Relaxed structures: P-3m1 NiTe2(0001) on P63/mmc Pt2B(0001)

4 cells of NiTe2(0001) on 7 of Pt2B(0001), with [1-210] along [5-4-10]; the film is strained by +0.5% and +0.5% in the plane and −0.6% along its normal. The learned potential PET-MAD placed the film on the substrate, for up to three pairs of terminations. DFT then relaxed up to 6 Å on each side of the interface, with the rest of the substrate held and the rest of the film rigid, and the same atoms of each slab alone.

The interface (21 B, 12 Ni, 42 Pt and 24 Te atoms), relaxed in r2SCAN+rVV10:
99
Lattice="-1.4616 7.5949 0 -5.8465 -5.0633 0 0 0 43.2" pbc="T T F"
Pt -5.844 -3.38 7.218
Pt -4.383 -0.848 7.218
Pt -1.46 -0.848 7.218
Pt -5.845 1.683 7.218
Pt -2.921 1.683 7.218
Pt -4.383 4.215 7.218
Pt -1.46 4.215 7.218
B -5.842 -1.689 8.56
B -2.918 -1.689 8.56
B -4.38 0.843 8.56
B -1.457 0.843 8.56
B -5.842 3.375 8.56
B -2.918 3.375 8.56
B -1.457 5.906 8.56
Pt -5.843 -3.373 10.014
Pt -4.381 -0.841 10.014
Pt -1.458 -0.841 10.014
Pt -5.843 1.691 10.014
Pt -2.92 1.691 10.014
Pt -4.381 4.222 10.014
Pt -1.458 4.222 10.014
Pt -5.846 -1.688 12.388
Pt -2.923 -1.688 12.388
Pt -4.385 0.844 12.388
Pt -1.462 0.844 12.388
Pt -5.846 3.376 12.388
Pt -2.923 3.375 12.388
Pt -1.462 5.907 12.388
B -5.846 -3.376 13.774
B -4.385 -0.844 13.774
B -1.462 -0.844 13.774
B -5.846 1.688 13.774
B -2.923 1.688 13.774
B -4.385 4.219 13.774
B -1.462 4.219 13.774
Pt -5.846 -1.688 15.16
Pt -2.923 -1.688 15.16
Pt -4.385 0.844 15.16
Pt -1.462 0.844 15.16
Pt -5.846 3.376 15.16
Pt -2.923 3.375 15.16
Pt -1.462 5.907 15.16
Pt -5.843 -3.389 17.528
Pt -4.395 -0.856 17.549
Pt -1.445 -0.837 17.549
Pt -5.833 1.702 17.528
Pt -2.934 1.707 17.547
Pt -4.4 4.23 17.526
Pt -1.463 4.225 17.577
B -5.852 -1.712 18.909
B -2.903 -1.666 18.883
B -4.381 0.821 18.884
B -1.488 0.861 18.884
B -5.846 3.382 18.911
B -2.947 3.398 18.908
B -1.436 5.927 18.908
Pt -5.894 -3.429 20.3
Pt -4.385 -0.892 20.297
Pt -1.426 -0.811 20.296
Pt -5.777 1.683 20.3
Pt -2.971 1.712 20.295
Pt -1.463 4.226 20.303
Pt -4.411 4.291 20.299
Te -3.738 -2.065 22.698
Te -0.742 0.336 22.701
Te -4.317 1.725 22.698
Te -1.471 4.218 22.891
Ni -5.866 -2.551 24.098
Ni -2.935 -0.008 24.083
Ni -6.576 1.256 24.1
Ni -3.673 3.801 24.096
Te -5.113 -0.41 25.417
Te -2.19 2.068 25.415
Te -5.859 3.361 25.362
Te -2.97 5.895 25.413
Te -3.663 -2.104 28.004
Te -0.74 0.428 28.004
Te -4.394 1.694 28.004
Te -1.471 4.225 28.004
Ni -5.855 -2.526 29.298
Ni -2.932 0.006 29.298
Ni -6.586 1.272 29.298
Ni -3.663 3.803 29.298
Te -5.125 -0.416 30.592
Te -2.201 2.115 30.592
Te -5.855 3.381 30.592
Te -2.932 5.913 30.592
Te -3.661 -2.107 33.313
Te -0.738 0.425 33.313
Te -4.392 1.69 33.313
Te -1.468 4.222 33.313
Ni -5.853 -2.529 34.583
Ni -2.929 0.003 34.583
Ni -6.583 1.269 34.583
Ni -3.66 3.8 34.583
Te -5.123 -0.42 35.899
Te -2.2 2.112 35.899
Te -5.854 3.378 35.899
Te -2.931 5.909 35.899

The strained slab of P-3m1 NiTe2(0001) alone (12 Ni and 24 Te atoms), relaxed in r2SCAN+rVV10:
36
Lattice="-1.4616 7.5949 0 -5.8465 -5.0633 0 0 0 26.88" pbc="T T F"
Te -3.675 -2.115 6.837
Te -0.752 0.417 6.837
Te -4.406 1.683 6.837
Te -1.482 4.215 6.837
Ni -5.866 -2.538 8.153
Ni -2.943 -0.006 8.153
Ni -6.597 1.26 8.153
Ni -3.674 3.791 8.153
Te -5.136 -0.427 9.424
Te -2.212 2.105 9.424
Te -5.867 3.37 9.424
Te -2.943 5.902 9.424
Te -3.671 -2.11 12.148
Te -0.748 0.421 12.148
Te -4.402 1.687 12.148
Te -1.478 4.219 12.148
Ni -5.863 -2.532 13.442
Ni -2.94 0 13.442
Ni -6.594 1.265 13.442
Ni -3.671 3.797 13.442
Te -5.133 -0.422 14.736
Te -2.209 2.109 14.736
Te -5.863 3.375 14.736
Te -2.94 5.907 14.736
Te -3.669 -2.113 17.457
Te -0.746 0.418 17.457
Te -4.4 1.684 17.457
Te -1.476 4.216 17.457
Ni -5.86 -2.535 18.727
Ni -2.937 -0.003 18.727
Ni -6.591 1.262 18.727
Ni -3.668 3.794 18.727
Te -5.131 -0.426 20.043
Te -2.208 2.106 20.043
Te -5.862 3.371 20.043
Te -2.939 5.903 20.043
